Relaxed structures from a DFT study of the reaction SiH4(g) → SiH3* + H* (dissociative adsorption) at two neighbouring top atoms (bare Si and bare Si) on otherwise H-covered 4H-SiC(0001)

They can include metastable forms and reference structures, such as a clean host or a free molecule. Learned potentials proposed many of the starting structures, and made any amorphous part.

A slab (C48H26Si49), relaxed in r2SCAN+rVV10 with the first 36 atoms held:
123
Lattice="10.6518 0 0 -5.3259 9.2247 0 0 0 27.5" pbc="T T F"
H 1.775 0 6
H 7.101 0 6
H -0.888 1.538 6
H 4.438 1.538 6
H 1.775 3.075 6
H 7.101 3.075 6
H -0.888 4.612 6
H 4.438 4.612 6
H -3.551 6.15 6
H 1.775 6.15 6
H -0.888 7.687 6
H 4.438 7.687 6
C 1.775 0 7.08
C 7.101 0 7.08
C -0.888 1.538 7.08
C 4.438 1.538 7.08
C 1.775 3.075 7.08
C 7.101 3.075 7.08
C -0.888 4.612 7.08
C 4.438 4.612 7.08
C -3.551 6.15 7.08
C 1.775 6.15 7.08
C -0.888 7.687 7.08
C 4.438 7.687 7.08
Si 3.551 0 7.707
Si 8.877 0 7.707
Si 0.888 1.538 7.707
Si 6.213 1.538 7.707
Si -1.775 3.075 7.707
Si 3.551 3.075 7.707
Si 0.888 4.612 7.707
Si 6.213 4.612 7.707
Si -1.775 6.15 7.707
Si 3.551 6.15 7.707
Si -4.438 7.687 7.707
Si 0.888 7.687 7.707
C 3.55 0 9.589
C 8.877 0 9.589
C 0.888 1.537 9.589
C 6.213 1.537 9.588
C -1.775 3.075 9.588
C 3.55 3.074 9.589
C 0.887 4.612 9.588
C 6.213 4.613 9.588
C 3.551 6.15 9.588
C -1.776 6.151 9.589
C -4.438 7.688 9.589
C 0.887 7.688 9.588
Si 0.001 0 10.225
Si 5.324 0 10.223
Si 2.663 1.537 10.225
Si 7.989 1.537 10.222
Si 0 3.074 10.224
Si 5.326 3.075 10.222
Si -2.663 4.612 10.222
Si 2.663 4.612 10.221
Si 0 6.15 10.221
Si 5.327 6.151 10.224
Si -2.664 7.688 10.225
Si 2.663 7.688 10.221
C 0.001 0.001 12.117
C 5.323 0 12.114
C 2.663 1.536 12.117
C 7.988 1.538 12.111
C 0.001 3.073 12.114
C 5.326 3.075 12.111
C -2.663 4.612 12.111
C 2.663 4.612 12.109
C -0.001 6.151 12.109
C 5.327 6.152 12.114
C -2.664 7.688 12.117
C 2.664 7.687 12.109
Si 3.548 0 12.75
Si 8.876 0 12.738
Si 6.213 1.538 12.738
Si -1.775 3.075 12.738
Si 3.551 3.075 12.738
Si 0.887 4.613 12.735
Si 6.214 4.613 12.738
Si -1.775 6.149 12.738
Si 3.55 6.149 12.735
Si -4.437 7.69 12.75
Si 0.889 7.688 12.735
Si 0.89 1.535 12.75
C 8.875 0 14.621
C 0.889 1.539 14.639
C 6.214 1.538 14.622
C -1.776 3.075 14.623
C 3.551 3.076 14.622
C 0.886 4.616 14.617
C 6.214 4.611 14.622
C -1.775 6.149 14.621
C 3.549 6.147 14.616
C 0.891 7.687 14.617
C 6.212 7.688 14.64
C -1.775 9.223 14.64
Si 7.1 0 15.239
Si 4.44 1.541 15.243
Si 9.76 1.538 15.242
Si 1.775 3.086 15.239
Si 7.101 3.075 15.241
Si -0.887 4.612 15.239
Si 4.439 4.614 15.239
Si -3.549 6.146 15.242
Si 1.775 6.15 15.237
Si -0.879 7.681 15.239
Si 4.429 7.683 15.239
Si 1.776 0 15.301
H 9.744 1.532 16.734
H 4.447 1.558 16.734
H 1.786 3.122 16.727
H 7.1 3.076 16.732
H -0.882 4.608 16.731
H 4.441 4.62 16.73
H -3.536 6.128 16.733
H 1.776 6.15 16.728
H -0.855 7.654 16.727
H 4.391 7.677 16.727
H 1.767 9.223 16.73
Si -3.553 9.214 17.693
H 1.267 1.279 18.223
H -4.421 8.126 18.205
H -2.185 9.001 18.222

A slab (C48H26Si49), relaxed in r2SCAN+rVV10 with the first 36 atoms held:
123
Lattice="10.6518 0 0 -5.3259 9.2247 0 0 0 27.5" pbc="T T F"
H 1.775 0 6
H 7.101 0 6
H -0.888 1.538 6
H 4.438 1.538 6
H 1.775 3.075 6
H 7.101 3.075 6
H -0.888 4.612 6
H 4.438 4.612 6
H -3.551 6.15 6
H 1.775 6.15 6
H -0.888 7.687 6
H 4.438 7.687 6
C 1.775 0 7.08
C 7.101 0 7.08
C -0.888 1.538 7.08
C 4.438 1.538 7.08
C 1.775 3.075 7.08
C 7.101 3.075 7.08
C -0.888 4.612 7.08
C 4.438 4.612 7.08
C -3.551 6.15 7.08
C 1.775 6.15 7.08
C -0.888 7.687 7.08
C 4.438 7.687 7.08
Si 3.551 0 7.707
Si 8.877 0 7.707
Si 0.888 1.538 7.707
Si 6.213 1.538 7.707
Si -1.775 3.075 7.707
Si 3.551 3.075 7.707
Si 0.888 4.612 7.707
Si 6.213 4.612 7.707
Si -1.775 6.15 7.707
Si 3.551 6.15 7.707
Si -4.438 7.687 7.707
Si 0.888 7.687 7.707
C 3.55 0.001 9.589
C 8.877 0 9.589
C 0.888 1.538 9.59
C 6.213 1.538 9.588
C -1.775 3.075 9.589
C 3.55 3.075 9.59
C 0.888 4.612 9.59
C 6.213 4.612 9.588
C -1.775 6.15 9.588
C 3.55 6.149 9.589
C -4.438 7.688 9.589
C 0.887 7.687 9.588
Si 0.001 0.001 10.223
Si 5.326 0 10.221
Si 2.662 1.538 10.225
Si 7.989 1.538 10.221
Si 0.001 3.075 10.225
Si 5.325 3.075 10.223
Si -2.663 4.612 10.221
Si 2.662 4.612 10.225
Si 0.001 6.149 10.223
Si 5.326 6.15 10.221
Si -2.663 7.687 10.221
Si 2.663 7.687 10.221
C 0.001 0.002 12.114
C 5.326 0 12.11
C 2.662 1.539 12.117
C 7.989 1.538 12.11
C 0.001 3.075 12.117
C 5.324 3.075 12.114
C -2.663 4.613 12.11
C 2.662 4.611 12.117
C 0.001 6.148 12.114
C 5.326 6.15 12.11
C -2.663 7.688 12.11
C 2.663 7.687 12.11
Si 3.551 0 12.737
Si 8.876 0 12.737
Si 0.889 1.54 12.749
Si 6.214 1.538 12.736
Si -1.776 3.075 12.737
Si 3.548 3.075 12.749
Si 0.889 4.61 12.75
Si 6.214 4.612 12.737
Si -1.775 6.15 12.737
Si 3.551 6.15 12.737
Si -4.439 7.687 12.736
Si 0.887 7.688 12.737
C 3.551 -0.001 14.62
C 0.887 1.537 14.64
C 6.216 1.537 14.62
C 3.551 3.075 14.64
C 8.875 3.075 14.62
C 0.887 4.613 14.64
C 6.216 4.613 14.62
C -1.777 6.152 14.62
C 3.551 6.151 14.62
C 0.887 7.69 14.62
C 6.213 7.685 14.62
C 3.549 9.223 14.62
Si 7.101 0 15.239
Si 4.443 1.533 15.24
Si 9.757 1.536 15.24
Si 7.101 3.075 15.239
Si -0.895 4.614 15.24
Si 4.444 4.618 15.24
Si -3.551 6.15 15.239
Si 1.777 6.157 15.24
Si -0.888 7.687 15.239
Si 4.438 7.688 15.239
Si -3.549 9.218 15.24
Si 1.775 3.075 15.301
H 7.102 0 16.731
H 4.457 1.508 16.73
H 9.729 1.536 16.73
H 7.099 3.076 16.73
H -0.923 4.614 16.73
H 4.458 4.643 16.73
H -3.551 6.15 16.73
H 1.792 6.181 16.73
H -0.886 7.686 16.73
H 4.439 7.689 16.73
H -3.534 9.193 16.73
Si 1.775 3.075 17.693
H 1.088 1.871 18.218
H 3.163 3.083 18.217
H 1.075 4.274 18.216

A slab (C48H26Si49), relaxed in r2SCAN+rVV10 with the first 36 atoms held:
123
Lattice="10.6518 0 0 -5.3259 9.2247 0 0 0 27.5" pbc="T T F"
H 1.775 0 6
H 7.101 0 6
H -0.888 1.538 6
H 4.438 1.538 6
H 1.775 3.075 6
H 7.101 3.075 6
H -0.888 4.612 6
H 4.438 4.612 6
H -3.551 6.15 6
H 1.775 6.15 6
H -0.888 7.687 6
H 4.438 7.687 6
C 1.775 0 7.08
C 7.101 0 7.08
C -0.888 1.538 7.08
C 4.438 1.538 7.08
C 1.775 3.075 7.08
C 7.101 3.075 7.08
C -0.888 4.612 7.08
C 4.438 4.612 7.08
C -3.551 6.15 7.08
C 1.775 6.15 7.08
C -0.888 7.687 7.08
C 4.438 7.687 7.08
Si 3.551 0 7.707
Si 8.877 0 7.707
Si 0.888 1.538 7.707
Si 6.213 1.538 7.707
Si -1.775 3.075 7.707
Si 3.551 3.075 7.707
Si 0.888 4.612 7.707
Si 6.213 4.612 7.707
Si -1.775 6.15 7.707
Si 3.551 6.15 7.707
Si -4.438 7.687 7.707
Si 0.888 7.687 7.707
C 3.55 0.001 9.589
C 8.877 0 9.588
C 0.888 1.538 9.589
C 6.213 1.538 9.588
C -1.774 3.075 9.589
C 3.55 3.075 9.589
C 0.888 4.612 9.589
C 6.213 4.612 9.589
C -1.775 6.15 9.589
C 3.55 6.149 9.589
C -4.438 7.688 9.588
C 0.887 7.687 9.588
Si 0.001 0.001 10.223
Si 5.326 0 10.221
Si 2.662 1.538 10.225
Si 7.989 1.538 10.221
Si 0.001 3.075 10.225
Si 5.324 3.075 10.223
Si -2.663 4.612 10.222
Si 2.662 4.611 10.225
Si 0.001 6.148 10.223
Si 5.326 6.15 10.221
Si -2.663 7.687 10.222
Si 2.663 7.687 10.221
C 0.001 0.002 12.114
C 5.325 0 12.109
C 2.662 1.538 12.117
C 7.989 1.538 12.109
C 0.001 3.075 12.117
C 5.323 3.075 12.115
C -2.663 4.612 12.11
C 2.663 4.611 12.117
C 0.001 6.147 12.115
C 5.326 6.15 12.112
C -2.663 7.687 12.111
C 2.663 7.687 12.109
Si 3.551 0 12.738
Si 8.876 -0.001 12.736
Si 0.889 1.54 12.75
Si 6.214 1.538 12.736
Si -1.776 3.075 12.738
Si 6.214 4.613 12.738
Si -1.775 6.15 12.738
Si 3.551 6.15 12.737
Si -4.438 7.688 12.738
Si 0.887 7.688 12.736
Si 3.548 3.075 12.75
Si 0.889 4.61 12.75
C 0.887 1.537 14.64
C 6.217 1.537 14.619
C -1.776 3.075 14.62
C 3.551 3.074 14.64
C 0.888 4.613 14.64
C 6.215 4.613 14.622
C -1.776 6.151 14.622
C 3.551 6.151 14.62
C 0.887 7.69 14.619
C 6.213 7.686 14.623
C -1.775 9.224 14.62
C 3.549 9.222 14.619
Si 7.101 0 15.239
Si 4.445 1.532 15.24
Si 9.756 1.534 15.24
Si 7.101 3.075 15.24
Si -0.893 4.614 15.242
Si 4.442 4.617 15.241
Si -3.55 6.15 15.241
Si 1.777 6.158 15.24
Si -0.887 7.687 15.239
Si 4.438 7.687 15.239
Si -3.549 9.219 15.242
Si 1.775 3.075 15.302
H 7.101 0 16.73
H 4.462 1.505 16.729
H 9.724 1.532 16.729
H 7.101 3.073 16.731
H -0.917 4.61 16.732
H 4.451 4.64 16.732
H -3.55 6.149 16.732
H 1.792 6.188 16.729
H -0.885 7.687 16.731
H 4.436 7.688 16.731
H -3.533 9.201 16.732
Si 1.776 3.076 17.695
H 1.003 1.925 18.221
H 3.161 2.983 18.217
H 1.166 4.323 18.218

A slab (C48H26Si49), relaxed in r2SCAN+rVV10 with the first 36 atoms held:
123
Lattice="10.6518 0 0 -5.3259 9.2247 0 0 0 27.5" pbc="T T F"
H 1.775 0 6
H 7.101 0 6
H -0.888 1.538 6
H 4.438 1.538 6
H 1.775 3.075 6
H 7.101 3.075 6
H -0.888 4.612 6
H 4.438 4.612 6
H -3.551 6.15 6
H 1.775 6.15 6
H -0.888 7.687 6
H 4.438 7.687 6
C 1.775 0 7.08
C 7.101 0 7.08
C -0.888 1.538 7.08
C 4.438 1.538 7.08
C 1.775 3.075 7.08
C 7.101 3.075 7.08
C -0.888 4.612 7.08
C 4.438 4.612 7.08
C -3.551 6.15 7.08
C 1.775 6.15 7.08
C -0.888 7.687 7.08
C 4.438 7.687 7.08
Si 3.551 0 7.707
Si 8.877 0 7.707
Si 0.888 1.538 7.707
Si 6.213 1.538 7.707
Si -1.775 3.075 7.707
Si 3.551 3.075 7.707
Si 0.888 4.612 7.707
Si 6.213 4.612 7.707
Si -1.775 6.15 7.707
Si 3.551 6.15 7.707
Si -4.438 7.687 7.707
Si 0.888 7.687 7.707
C 3.551 0.001 9.589
C 8.877 0 9.589
C 0.888 1.538 9.589
C 6.213 1.538 9.589
C -1.774 3.074 9.589
C 3.55 3.075 9.589
C 0.888 4.612 9.589
C 6.213 4.612 9.588
C -1.775 6.15 9.588
C 3.55 6.149 9.589
C -4.439 7.688 9.588
C 0.888 7.687 9.589
Si 0 0.002 10.223
Si 5.326 0 10.222
Si 2.663 1.538 10.225
Si 7.988 1.537 10.222
Si 0.001 3.075 10.225
Si 5.324 3.074 10.223
Si -2.662 4.612 10.22
Si 2.662 4.612 10.225
Si 0.001 6.149 10.224
Si 5.325 6.149 10.22
Si -2.663 7.688 10.22
Si 2.663 7.687 10.222
C 0.001 0.002 12.114
C 5.326 -0.001 12.112
C 2.663 1.539 12.117
C 7.988 1.537 12.112
C 0.001 3.074 12.117
C 5.324 3.074 12.114
C -2.661 4.612 12.108
C 2.662 4.612 12.117
C 0.002 6.148 12.114
C 5.325 6.149 12.108
C -2.664 7.688 12.108
C 2.663 7.688 12.112
Si 3.551 0 12.738
Si 8.877 0.001 12.74
Si 6.213 1.537 12.74
Si -1.776 3.074 12.738
Si 3.548 3.076 12.75
Si 6.215 4.612 12.733
Si -1.776 6.152 12.733
Si 3.551 6.15 12.738
Si 0.888 7.687 12.74
Si 6.212 7.686 12.733
Si 0.89 1.539 12.751
Si 0.888 4.609 12.75
C 3.551 -0.001 14.622
C 8.876 0.001 14.625
C 0.89 1.535 14.64
C 6.213 1.537 14.625
C 3.552 3.078 14.64
C 8.875 3.074 14.622
C 0.885 4.611 14.641
C 6.219 4.612 14.613
C -1.778 6.155 14.614
C 3.55 6.151 14.622
C 0.888 7.688 14.625
C 6.21 7.682 14.613
Si 7.101 0 15.244
Si 4.439 1.536 15.244
Si 9.762 1.538 15.243
Si 7.101 3.076 15.239
Si -0.9 4.619 15.238
Si 4.45 4.619 15.238
Si -3.551 6.15 15.234
Si 1.776 6.152 15.244
Si -0.888 7.686 15.239
Si 4.439 7.687 15.239
Si -3.551 9.211 15.238
Si 1.776 3.075 15.302
H 7.101 -0.001 16.735
H 4.439 1.524 16.737
H 9.752 1.544 16.736
H 7.097 3.081 16.731
H -0.947 4.635 16.724
H 4.488 4.65 16.724
H -3.551 6.15 16.725
H 1.786 6.16 16.736
H -0.891 7.681 16.731
H 4.446 7.688 16.73
H -3.544 9.162 16.724
Si 1.777 3.078 17.695
H 1.533 1.715 18.224
H 3.08 3.548 18.222
H 0.718 3.977 18.211
